Relaxed structures: Cmc21 Ge2ON2(110) on Pna21 ZnGeN2(010)

1 cell of Ge2ON2(110) on 1 of ZnGeN2(010), with [001] along [001]; the film is strained by +1.4% and −0.5% in the plane and −0.1% along its normal. The learned potential PET-MAD placed the film on the substrate, for up to three pairs of terminations. DFT then relaxed up to 6 Å on each side of the interface, with the rest of the substrate held and the rest of the film rigid, and the same atoms of each slab alone.

The interface (28 Ge, 40 N, 8 O and 12 Zn atoms), relaxed in r2SCAN+rVV10:
88
Lattice="5.1819 0 0 0 5.4392 0 0 0 50.4" pbc="T T F"
N 0.705 3.039 6.618
Zn 5.066 4.74 6.937
N 3.161 4.91 6.871
Ge 2.374 3.295 7.027
N 3.169 2.18 8.242
Ge 2.58 0.425 8.347
Zn 5.179 2.222 8.298
N 0.723 0.347 8.453
N 3.314 5.092 9.876
Zn 2.585 3.19 10.004
Ge 5.177 5.018 9.983
N 0.551 3.241 10.056
N 0.561 0.53 11.475
Zn 2.595 0.453 11.579
Ge 0 2.301 11.571
N 3.322 2.36 11.667
N 0.731 3.08 13.084
Ge 2.591 3.138 13.18
Zn 0.004 4.986 13.172
N 3.152 4.909 13.276
N 3.152 2.189 14.685
Ge 2.591 0.418 14.781
Zn 0.004 2.267 14.789
N 0.731 0.36 14.877
N 3.322 5.079 16.294
Zn 2.595 3.172 16.382
Ge 0 5.021 16.39
N 0.561 3.25 16.486
N 0.561 0.53 17.895
Zn 2.595 0.453 17.998
Ge 0 2.301 17.991
N 3.322 2.36 18.086
N 0.731 3.08 19.504
Ge 2.589 3.14 19.594
Zn 0.002 4.982 19.588
N 3.153 4.909 19.693
N 3.154 2.193 21.097
Ge 2.581 0.424 21.187
Zn 0.01 2.265 21.211
N 0.724 0.356 21.27
N 3.32 5.095 22.71
Zn 2.587 3.205 22.762
Ge 0.004 5.045 22.82
N 0.563 3.275 22.918
Zn 2.532 0.52 24.328
N 0.571 0.551 24.262
Ge 0.007 2.269 24.377
N 3.323 2.412 24.472
N 0.772 2.869 25.984
Ge 2.591 3.087 25.998
O 2.961 4.851 26.228
N 3.367 2.08 27.343
Ge 0.016 2.197 27.505
Ge 2.601 0.45 27.681
N 0.798 0.589 27.948
O 0.464 3.258 28.831
Ge 0.021 4.918 29.178
N 3.388 5.19 29.175
Ge 2.609 0.063 30.819
N 0.802 5.215 30.806
O 3.051 1.715 31.224
N 3.395 4.402 32.06
Ge 0.017 4.571 32.329
Ge 2.609 2.809 32.532
N 0.805 2.979 32.801
O 0.457 0.227 33.636
Ge 0.017 1.879 34.041
N 3.395 2.196 34.071
N 0.805 2.179 35.672
Ge 2.609 2.497 35.7
O 3.051 4.149 36.106
N 3.395 1.397 36.942
Ge 0.017 1.566 37.211
Ge 2.609 5.243 37.413
N 0.805 5.413 37.682
O 0.457 2.661 38.517
Ge 0.017 4.313 38.923
N 3.395 4.63 38.952
N 0.806 4.623 40.552
Ge 2.61 4.966 40.573
O 2.942 1.217 40.903
N 3.403 3.87 41.818
Ge 0.021 3.994 42.074
Ge 2.638 2.254 42.328
N 0.827 2.436 42.569
Ge 4.984 1.236 43.392
O 0.515 5.099 43.394
N 3.351 1.55 43.815

The strained slab of Cmc21 Ge2ON2(110) alone (16 Ge, 16 N and 8 O atoms), relaxed in r2SCAN+rVV10:
40
Lattice="5.1819 0 0 0 5.4392 0 0 0 32" pbc="T T F"
N 0.768 2.882 7.05
Ge 2.404 3.19 7.474
O 3.147 4.753 7.49
N 3.432 1.975 8.287
Ge 0.06 2.162 8.528
Ge 2.626 0.421 8.798
N 0.825 0.547 9.047
O 0.365 3.196 9.957
Ge 0.034 4.886 10.294
N 3.41 5.233 10.32
N 0.819 5.207 11.922
Ge 2.619 0.091 11.95
O 3.061 1.743 12.356
N 3.405 4.43 13.192
Ge 0.027 4.599 13.461
Ge 2.619 2.836 13.664
N 0.815 3.006 13.933
O 0.467 0.255 14.767
Ge 0.027 1.907 15.173
N 3.405 2.224 15.202
N 0.815 2.206 16.804
Ge 2.619 2.524 16.832
O 3.061 4.177 17.238
N 3.405 1.425 18.074
Ge 0.027 1.594 18.343
Ge 2.619 5.27 18.545
N 0.815 0.001 18.814
O 0.467 2.688 19.649
Ge 0.027 4.341 20.055
N 3.405 4.658 20.084
N 0.816 4.65 21.684
Ge 2.62 4.994 21.705
O 2.952 1.245 22.035
N 3.413 3.897 22.95
Ge 0.032 4.022 23.205
Ge 2.648 2.281 23.46
N 0.837 2.464 23.701
Ge 4.995 1.264 24.524
O 0.525 5.126 24.526
N 3.361 1.578 24.946

The interface (28 Ge, 40 N, 8 O and 12 Zn atoms), relaxed in r2SCAN+rVV10:
88
Lattice="5.1819 0 0 0 5.4392 0 0 0 50.4" pbc="T T F"
N 3.163 2.27 6.624
N 0.75 0.405 6.906
Zn 5.032 2.155 6.93
Ge 2.498 0.713 7.07
Zn 2.579 3.211 8.32
N 3.332 5.062 8.277
Ge 0.012 5.018 8.375
N 0.553 3.254 8.48
N 0.553 0.531 9.9
Zn 2.589 0.462 10.039
Ge 5.174 2.307 9.999
N 3.313 2.367 10.077
N 0.731 3.08 11.503
Ge 2.591 3.138 11.598
Zn 0.004 4.986 11.591
N 3.152 4.909 11.695
N 3.152 2.189 13.103
Ge 2.591 0.418 13.2
Zn 0.004 2.267 13.207
N 0.731 0.36 13.295
N 3.322 5.079 14.713
Zn 2.595 3.172 14.801
Ge 0 5.021 14.808
N 0.561 3.25 14.905
N 0.561 0.53 16.313
Zn 2.595 0.453 16.417
Ge 0 2.301 16.41
N 3.322 2.36 16.505
N 0.731 3.08 17.923
Ge 2.591 3.138 18.018
Zn 0.004 4.986 18.011
N 3.152 4.909 18.115
N 3.152 2.189 19.523
Ge 2.593 0.417 19.616
Zn 0.004 2.259 19.621
N 0.733 0.357 19.715
N 3.321 5.071 21.108
Zn 2.606 3.176 21.228
Ge 5.169 5.015 21.217
N 0.571 3.248 21.342
N 0.563 0.517 22.72
Ge 5.159 2.264 22.791
Zn 2.586 0.44 22.866
N 3.317 2.324 22.92
N 0.746 2.984 24.385
Ge 2.677 3.262 24.394
Zn 5.066 5.003 24.359
N 3.137 4.961 24.46
Ge 0.014 2.337 25.976
N 3.38 2.496 25.984
O 0.437 0.601 26.224
N 0.823 3.379 27.254
Ge 2.648 3.232 27.481
Ge 0.045 4.989 27.655
N 3.433 4.834 27.941
O 3.052 2.181 28.834
N 0.833 0.22 29.159
Ge 2.646 0.508 29.162
N 3.428 0.206 30.789
Ge 0.051 5.352 30.802
O 0.493 3.7 31.208
N 0.837 1.013 32.044
Ge 2.641 0.844 32.313
Ge 0.051 2.606 32.516
N 3.429 2.436 32.785
O 3.081 5.188 33.619
Ge 2.641 3.536 34.025
N 0.837 3.219 34.054
Ge 0.051 2.918 35.684
N 3.429 3.236 35.656
O 0.493 1.266 36.09
N 0.837 4.018 36.926
Ge 2.641 3.849 37.194
Ge 0.051 0.173 37.397
N 3.429 0.002 37.666
O 3.081 2.754 38.501
N 0.837 0.785 38.936
Ge 2.641 1.102 38.907
N 3.43 0.792 40.536
Ge 0.052 0.449 40.557
O 0.384 4.198 40.886
N 0.845 1.545 41.802
Ge 2.646 1.421 42.057
Ge 0.08 3.161 42.312
N 3.451 2.979 42.553
O 3.139 0.317 43.378
Ge 2.426 4.179 43.376
N 0.793 3.865 43.798
